Relaxed structures: P63/mmc Ru(0001) on R-3m NaN3(01-12)

12 cells of Ru(0001) on 4 of NaN3(01-12), with [11-20] along [01-1-1]; the film is strained by +1.6% and +1.3% in the plane and −0.5% along its normal. The learned potential PET-MAD placed the film on the substrate, for up to three pairs of terminations. DFT then relaxed up to 6 Å on each side of the interface, with the rest of the substrate held and the rest of the film rigid, and the same atoms of each slab alone.

The interface (N84Na28Ru72), relaxed in r2SCAN+rVV10:
184
Lattice="0 5.4821 0 -14.2058 0 0 0 0 44.8" pbc="T T F"
N -12.444 2.361 7.003
N -8.893 2.361 7.003
N -5.342 2.361 7.003
N -1.79 2.361 7.003
N -12.44 1.232 7.296
N -8.888 1.232 7.296
N -5.337 1.232 7.296
N -1.785 1.232 7.296
Na -10.665 3.949 7.338
Na -7.113 3.949 7.338
Na -3.562 3.949 7.338
Na -0.01 3.949 7.338
N -12.436 0.091 7.591
N -8.884 0.091 7.591
N -5.333 0.091 7.591
N -1.782 0.091 7.591
N -10.665 3.57 9.779
N -7.114 3.57 9.779
N -3.562 3.57 9.779
N -0.011 3.57 9.779
Na -12.434 5.209 10.114
Na -8.883 5.209 10.114
Na -5.331 5.209 10.114
Na -1.78 5.209 10.114
N -10.659 2.465 10.162
N -7.107 2.465 10.162
N -3.556 2.465 10.162
N -0.004 2.465 10.162
N -14.203 1.359 10.55
N -10.652 1.359 10.55
N -7.1 1.359 10.55
N -3.549 1.359 10.55
N -12.43 4.715 12.555
N -8.879 4.715 12.555
N -5.327 4.715 12.555
N -1.776 4.715 12.555
Na -10.654 0.881 12.996
Na -7.103 0.881 12.996
Na -3.551 0.881 12.996
Na 0 0.881 12.996
N -12.43 3.622 12.996
N -8.879 3.622 12.996
N -5.327 3.622 12.996
N -1.776 3.622 12.996
N -12.43 2.528 13.437
N -8.879 2.528 13.437
N -5.327 2.528 13.437
N -1.776 2.528 13.437
N -10.654 0.383 15.407
N -7.103 0.383 15.407
N -3.551 0.383 15.407
N 0 0.383 15.407
Na -12.43 2.031 15.848
Na -8.879 2.031 15.848
Na -5.327 2.031 15.848
Na -1.776 2.031 15.848
N -10.654 4.772 15.848
N -7.103 4.772 15.848
N -3.551 4.772 15.848
N 0 4.772 15.848
N -10.654 3.679 16.289
N -7.103 3.679 16.289
N -3.551 3.679 16.289
N 0 3.679 16.289
N -12.43 1.534 18.26
N -8.879 1.534 18.26
N -5.327 1.534 18.26
N -1.776 1.534 18.26
N -12.43 0.44 18.701
N -8.879 0.44 18.701
N -5.327 0.44 18.701
N -1.776 0.44 18.701
Na -10.654 3.181 18.701
Na -7.103 3.181 18.701
Na -3.552 3.181 18.701
Na 0 3.181 18.701
N -12.43 4.829 19.142
N -8.879 4.829 19.142
N -5.327 4.829 19.142
N -1.776 4.829 19.142
N -10.658 2.548 21.138
N -7.057 2.643 21.102
N -0.048 2.65 21.1
N -3.551 2.748 21.068
Na -5.316 4.399 21.529
Na -1.789 4.402 21.53
N -10.655 1.487 21.638
N -14.2 1.583 21.586
N -7.112 1.577 21.587
N -3.552 1.696 21.583
Na -8.865 4.244 21.6
Na -12.447 4.25 21.598
N -10.653 0.423 22.137
N -14.149 0.515 22.07
N -7.166 0.509 22.072
N -3.553 0.64 22.098
N -5.238 3.862 23.824
N -1.864 3.864 23.828
N -12.548 3.435 23.949
N -8.774 3.404 23.95
N -5.455 2.877 24.418
N -1.648 2.885 24.43
Na -3.556 0.079 24.488
N -12.533 2.395 24.489
N -8.786 2.369 24.499
Na -10.662 5.14 24.495
Na -7.074 5.338 24.481
Na -0.027 5.348 24.477
N -8.825 1.348 25.094
N -12.489 1.37 25.077
N -5.658 1.912 25.065
N -1.447 1.924 25.085
Ru -12.942 0.962 27.286
Ru -8.329 0.954 27.298
Ru -5.876 2.253 27.304
Ru -1.2 2.257 27.312
Ru -3.548 0.864 27.42
Ru -10.65 2.351 27.415
Ru -13.012 3.704 27.393
Ru -8.283 3.709 27.389
Ru -3.547 3.715 27.401
Ru -10.652 4.965 27.433
Ru -5.897 4.993 27.397
Ru -1.209 4.998 27.392
Ru -11.427 0.919 29.419
Ru -6.707 0.915 29.366
Ru -1.953 0.912 29.398
Ru -13.8 2.283 29.367
Ru -9.056 2.297 29.396
Ru -4.329 2.288 29.415
Ru -6.684 3.643 29.386
Ru -1.948 3.646 29.379
Ru -11.44 3.661 29.423
Ru -13.79 5.042 29.386
Ru -9.047 5.038 29.386
Ru -4.331 5.025 29.421
Ru -13.018 0.923 31.505
Ru -8.275 0.918 31.504
Ru -3.541 0.92 31.511
Ru -10.642 2.284 31.514
Ru -5.914 2.278 31.507
Ru -1.17 2.288 31.503
Ru -3.538 3.647 31.516
Ru -13.029 3.652 31.509
Ru -8.275 3.655 31.51
Ru -10.642 5.037 31.518
Ru -5.924 5.033 31.506
Ru -1.174 5.027 31.509
Ru -11.427 0.916 33.627
Ru -6.692 0.916 33.627
Ru -1.956 0.916 33.627
Ru -13.795 2.287 33.627
Ru -9.059 2.287 33.627
Ru -4.324 2.287 33.627
Ru -11.427 3.657 33.627
Ru -6.692 3.657 33.627
Ru -1.956 3.657 33.627
Ru -13.795 5.028 33.627
Ru -9.059 5.028 33.627
Ru -4.324 5.028 33.627
Ru -13.005 0.914 35.766
Ru -8.269 0.914 35.766
Ru -3.534 0.914 35.766
Ru -10.637 2.285 35.766
Ru -5.902 2.285 35.766
Ru -1.166 2.285 35.766
Ru -13.005 3.655 35.766
Ru -8.269 3.655 35.766
Ru -3.534 3.655 35.766
Ru -10.637 5.026 35.766
Ru -5.902 5.026 35.766
Ru -1.166 5.026 35.766
Ru -11.426 0.914 37.803
Ru -6.691 0.914 37.803
Ru -1.955 0.914 37.803
Ru -13.794 2.284 37.803
Ru -9.058 2.284 37.803
Ru -4.323 2.284 37.803
Ru -11.426 3.655 37.803
Ru -6.691 3.655 37.803
Ru -1.955 3.655 37.803
Ru -13.794 5.025 37.803
Ru -9.058 5.025 37.803
Ru -4.323 5.025 37.803

The strained slab of P63/mmc Ru(0001) alone (Ru72), relaxed in r2SCAN+rVV10:
72
Lattice="0 5.4821 0 -14.2058 0 0 0 0 24" pbc="T T F"
Ru -13.017 0.903 6.8
Ru -8.282 0.903 6.8
Ru -3.547 0.903 6.8
Ru -10.65 2.274 6.8
Ru -5.915 2.274 6.8
Ru -1.179 2.274 6.8
Ru -13.017 3.644 6.8
Ru -8.282 3.644 6.8
Ru -3.547 3.644 6.8
Ru -10.65 5.015 6.8
Ru -5.915 5.015 6.8
Ru -1.179 5.015 6.8
Ru -11.433 0.903 8.818
Ru -6.698 0.903 8.818
Ru -1.962 0.903 8.818
Ru -13.801 2.274 8.818
Ru -9.065 2.274 8.818
Ru -4.33 2.274 8.818
Ru -11.433 3.644 8.818
Ru -6.698 3.644 8.818
Ru -1.962 3.644 8.818
Ru -13.801 5.015 8.818
Ru -9.065 5.015 8.818
Ru -4.33 5.015 8.818
Ru -13.02 0.903 10.933
Ru -8.284 0.903 10.933
Ru -3.549 0.903 10.933
Ru -10.652 2.274 10.933
Ru -5.917 2.274 10.933
Ru -1.181 2.274 10.933
Ru -13.02 3.644 10.933
Ru -8.284 3.644 10.933
Ru -3.549 3.644 10.933
Ru -10.652 5.015 10.933
Ru -5.917 5.015 10.933
Ru -1.181 5.015 10.933
Ru -11.433 0.903 13.049
Ru -6.697 0.903 13.049
Ru -1.962 0.903 13.049
Ru -13.8 2.274 13.049
Ru -9.065 2.274 13.049
Ru -4.33 2.274 13.049
Ru -11.433 3.644 13.049
Ru -6.697 3.644 13.049
Ru -1.962 3.644 13.049
Ru -13.8 5.015 13.049
Ru -9.065 5.015 13.049
Ru -4.33 5.015 13.049
Ru -13.01 0.901 15.188
Ru -8.275 0.901 15.188
Ru -3.54 0.901 15.188
Ru -10.643 2.272 15.188
Ru -5.907 2.272 15.188
Ru -1.172 2.272 15.188
Ru -13.01 3.642 15.188
Ru -8.275 3.642 15.188
Ru -3.54 3.642 15.188
Ru -10.643 5.013 15.188
Ru -5.907 5.013 15.188
Ru -1.172 5.013 15.188
Ru -11.432 0.901 17.225
Ru -6.696 0.901 17.225
Ru -1.961 0.901 17.225
Ru -13.799 2.271 17.225
Ru -9.064 2.271 17.225
Ru -4.329 2.271 17.225
Ru -11.432 3.642 17.225
Ru -6.696 3.642 17.225
Ru -1.961 3.642 17.225
Ru -13.799 5.012 17.225
Ru -9.064 5.012 17.225
Ru -4.329 5.012 17.225
